Relaxed structures: Fd-3m Ge(100) on Fm-3m PbSe(100)

5 cells of Ge(100) on 4 of PbSe(100), with [031] along [011]; the film is strained by −2.9% and −2.9% in the plane and +2.7% along its normal. The learned potential PET-MAD placed the film on the substrate, for up to three pairs of terminations. DFT then relaxed up to 6 Å on each side of the interface, with the rest of the substrate held and the rest of the film rigid, and the same atoms of each slab alone.

The interface (Ge80H10Pb32Se32), relaxed in r2SCAN+rVV10:
154
Lattice="8.6904 0 0 0 8.6904 0 0 0 60.48" pbc="T T F"
Se 4.343 4.338 6.738
Se 8.688 4.338 6.738
Se 4.343 8.683 6.738
Se 8.688 8.683 6.738
Pb 2.167 2.171 6.758
Pb 6.513 2.171 6.758
Pb 2.167 6.516 6.758
Pb 6.513 6.516 6.758
Pb 4.342 0 9.635
Pb 8.687 0 9.635
Se 2.168 2.169 9.643
Se 6.513 2.169 9.643
Pb 4.342 4.345 9.635
Pb 8.687 4.345 9.635
Se 2.168 6.514 9.643
Se 6.513 6.514 9.643
Se 0 0 12.844
Se 4.345 0 12.844
Pb 2.173 2.173 12.844
Pb 6.518 2.173 12.844
Se 0 4.345 12.844
Se 4.345 4.345 12.844
Pb 2.173 6.518 12.844
Pb 6.518 6.518 12.844
Pb 0 0 15.917
Pb 4.345 0 15.917
Se 2.173 2.173 15.917
Se 6.518 2.173 15.917
Pb 0 4.345 15.917
Pb 4.345 4.345 15.917
Se 2.173 6.518 15.917
Se 6.518 6.518 15.917
Se 0 0 18.989
Se 4.345 0 18.989
Pb 2.173 2.173 18.989
Pb 6.518 2.173 18.989
Se 0 4.345 18.989
Se 4.345 4.345 18.989
Pb 2.173 6.518 18.989
Pb 6.518 6.518 18.989
Pb 0 0 22.062
Pb 4.345 0 22.062
Se 2.173 2.173 22.062
Se 6.518 2.173 22.062
Pb 0 4.345 22.062
Pb 4.345 4.345 22.062
Se 2.173 6.518 22.062
Se 6.518 6.518 22.062
Pb 6.518 2.19 25.008
Se 8.675 4.332 25.014
Se 4.377 4.356 25.047
Pb 6.561 6.513 25.036
Se 8.674 0.006 25.099
Pb 2.164 2.18 25.129
Pb 2.094 6.513 25.13
Se 4.368 8.684 25.188
Se 2.304 2.229 28.047
Se 1.873 6.343 28.069
Pb 4.237 8.624 28.149
Pb 8.623 4.16 28.31
Pb 4.273 4.402 28.45
Se 6.522 6.385 28.861
Pb 0.426 8.658 28.878
Se 6.101 2.033 29.096
Ge 2.607 0.264 30.941
Ge 7.607 7.126 30.915
Ge 0.933 3.806 30.991
Ge 3.221 4.91 31.043
Ge 4.938 1.478 31.17
Ge 1.312 1.807 32.36
Ge 8.237 5.254 32.369
Ge 2.977 6.963 32.355
Ge 6.389 8.648 32.382
Ge 4.603 3.51 32.47
Ge 8.179 0.921 33.742
Ge 6.459 4.355 33.781
Ge 1.21 6.198 33.857
Ge 4.707 7.737 33.869
Ge 2.937 2.62 33.969
Ge 3.857 0.834 35.306
Ge 7.322 2.627 35.26
Ge 2.074 4.426 35.303
Ge 5.608 6.045 35.308
Ge 0.335 7.916 35.291
Ge 2.099 0.027 36.736
Ge 5.576 1.765 36.736
Ge 0.361 3.503 36.736
Ge 3.837 5.241 36.736
Ge 7.314 6.979 36.736
Ge 6.445 0.027 38.188
Ge 1.23 1.765 38.188
Ge 4.707 3.503 38.188
Ge 8.183 5.241 38.188
Ge 2.969 6.979 38.188
Ge 8.183 0.896 39.641
Ge 2.969 2.634 39.641
Ge 6.445 4.372 39.641
Ge 1.23 6.11 39.641
Ge 4.707 7.848 39.641
Ge 3.837 0.896 41.094
Ge 7.314 2.634 41.094
Ge 2.099 4.372 41.094
Ge 5.576 6.11 41.094
Ge 0.361 7.848 41.094
Ge 2.099 0.027 42.546
Ge 5.576 1.765 42.546
Ge 0.361 3.503 42.546
Ge 3.837 5.241 42.546
Ge 7.314 6.979 42.546
Ge 6.445 0.027 43.999
Ge 1.23 1.765 43.999
Ge 4.707 3.503 43.999
Ge 8.183 5.241 43.999
Ge 2.969 6.979 43.999
Ge 8.183 0.896 45.452
Ge 2.969 2.634 45.452
Ge 6.445 4.372 45.452
Ge 1.23 6.11 45.452
Ge 4.707 7.848 45.452
Ge 3.837 0.896 46.904
Ge 7.314 2.634 46.904
Ge 2.099 4.372 46.904
Ge 5.576 6.11 46.904
Ge 0.361 7.848 46.904
Ge 2.101 0.026 48.355
Ge 5.577 1.764 48.355
Ge 0.363 3.502 48.355
Ge 3.839 5.24 48.355
Ge 7.315 6.979 48.355
Ge 6.445 0.025 49.807
Ge 1.23 1.763 49.807
Ge 4.707 3.502 49.807
Ge 8.183 5.24 49.807
Ge 2.969 6.978 49.807
Ge 8.184 0.894 51.25
Ge 2.969 2.632 51.25
Ge 6.446 4.37 51.25
Ge 1.231 6.109 51.25
Ge 4.707 7.847 51.25
Ge 3.856 0.903 52.665
Ge 7.332 2.641 52.665
Ge 2.118 4.379 52.665
Ge 5.594 6.117 52.665
Ge 0.38 7.855 52.665
H 2.816 0.383 53.636
H 4.922 1.44 53.597
H 6.292 2.121 53.636
H 8.398 3.178 53.597
H 1.077 3.859 53.636
H 3.184 4.916 53.597
H 4.553 5.597 53.636
H 6.66 6.654 53.597
H 8.03 7.335 53.636
H 1.446 8.392 53.597

The strained slab of Fd-3m Ge(100) alone (Ge80H10), relaxed in r2SCAN+rVV10:
90
Lattice="8.6904 0 0 0 8.6904 0 0 0 38.4" pbc="T T F"
Ge 2.464 0.172 7.823
Ge 3.375 5.07 7.802
Ge 8.017 7.356 7.96
Ge 4.625 1.292 8.56
Ge 1.283 3.973 8.632
Ge 1.339 1.684 9.449
Ge 4.567 3.579 9.412
Ge 8.169 5.397 9.434
Ge 2.971 6.971 9.403
Ge 6.415 8.552 9.409
Ge 8.156 0.919 10.824
Ge 6.439 4.342 10.823
Ge 4.704 7.706 10.944
Ge 2.976 2.614 11.035
Ge 1.262 6.217 10.961
Ge 7.305 2.635 12.33
Ge 3.866 0.813 12.38
Ge 2.082 4.41 12.387
Ge 5.613 6.025 12.388
Ge 0.313 7.911 12.374
Ge 2.098 0.017 13.818
Ge 5.574 1.755 13.818
Ge 0.36 3.494 13.818
Ge 3.836 5.231 13.818
Ge 7.312 6.97 13.818
Ge 6.443 0.017 15.271
Ge 1.229 1.755 15.271
Ge 4.705 3.494 15.271
Ge 8.181 5.231 15.271
Ge 2.967 6.97 15.271
Ge 8.181 0.886 16.724
Ge 2.967 2.624 16.724
Ge 6.443 4.362 16.724
Ge 1.229 6.101 16.724
Ge 4.705 7.839 16.724
Ge 3.836 0.886 18.176
Ge 7.312 2.624 18.176
Ge 2.098 4.362 18.176
Ge 5.574 6.101 18.176
Ge 0.36 7.839 18.176
Ge 2.098 0.017 19.629
Ge 5.574 1.755 19.629
Ge 0.36 3.494 19.629
Ge 3.836 5.231 19.629
Ge 7.312 6.97 19.629
Ge 6.443 0.017 21.081
Ge 1.229 1.755 21.081
Ge 4.705 3.494 21.081
Ge 8.181 5.231 21.081
Ge 2.967 6.97 21.081
Ge 8.181 0.886 22.534
Ge 2.967 2.624 22.534
Ge 6.443 4.362 22.534
Ge 1.229 6.101 22.534
Ge 4.705 7.839 22.534
Ge 3.836 0.886 23.986
Ge 7.312 2.624 23.986
Ge 2.098 4.362 23.986
Ge 5.574 6.101 23.986
Ge 0.36 7.839 23.986
Ge 2.099 0.017 25.438
Ge 5.575 1.755 25.438
Ge 0.361 3.493 25.438
Ge 3.837 5.231 25.438
Ge 7.313 6.969 25.438
Ge 6.443 0.016 26.89
Ge 1.229 1.754 26.89
Ge 4.705 3.492 26.89
Ge 8.181 5.23 26.89
Ge 2.967 6.968 26.89
Ge 8.182 0.885 28.332
Ge 2.968 2.623 28.332
Ge 6.444 4.361 28.332
Ge 1.23 6.099 28.332
Ge 4.706 7.837 28.332
Ge 3.854 0.893 29.747
Ge 7.331 2.631 29.747
Ge 2.116 4.369 29.747
Ge 5.593 6.107 29.747
Ge 0.378 7.846 29.747
H 2.814 0.374 30.718
H 4.92 1.431 30.68
H 6.29 2.112 30.718
H 8.396 3.169 30.68
H 1.076 3.85 30.718
H 3.182 4.907 30.68
H 4.552 5.588 30.718
H 6.658 6.645 30.68
H 8.028 7.326 30.718
H 1.444 8.383 30.68
